Relaxed surfaces of AgNdS2 (R-3m)

Miller indices refer to the conventional cell with roughly a = 4.1 Å, c = 19.2 Å. A slab's termination, or an adsorbate's site, needn't be the most stable one. Unless it was free, the lattice is the bulk crystal's, which may come from another functional.

A (0001) slab (6 Ag, 6 Nd and 12 S atoms), relaxed in r2SCAN+rVV10 with the first 14 atoms held:
24
Lattice="4.1486 0 0 0 7.1857 0 0 0 33.4754" pbc="T T F"
S 0 0 12.273
S 2.074 3.593 12.273
Ag 0 2.395 13.745
Ag 2.074 5.988 13.745
S 2.074 1.198 15.218
S 0 4.79 15.218
Nd 0 0 16.738
Nd 2.074 3.593 16.738
S 0 2.395 18.258
S 2.074 5.988 18.258
Ag 2.074 1.198 19.73
Ag 0 4.79 19.73
S 0 0 21.203
S 2.074 3.593 21.203
Ag 0 0.04 8.511
S 2.074 5.969 9.143
S 0 2.416 9.227
Nd 0 4.759 10.737
Nd 2.074 1.231 10.759
Nd 0 2.427 22.738
Nd 2.074 5.955 22.717
S 0 4.769 24.248
S 2.074 1.217 24.332
Ag 0 7.146 24.965

A (0001) slab (3 Ag, 3 Nd and 6 S atoms), relaxed in r2SCAN+rVV10 with the first 6 atoms held:
12
Lattice="4.1486 0 0 -2.0743 3.5928 0 0 0 32.0028" pbc="T T F"
S 0 0 12.273
Ag 0 2.395 13.745
S 2.074 1.198 15.218
Nd 0 0 16.738
S 0 2.395 18.258
Ag 2.074 1.198 19.73
Ag 0 0 8.492
S 0 2.395 9.048
Nd 2.074 1.198 10.845
S 0 0 21.032
Nd 0 2.395 22.748
S 2.074 1.198 24.067
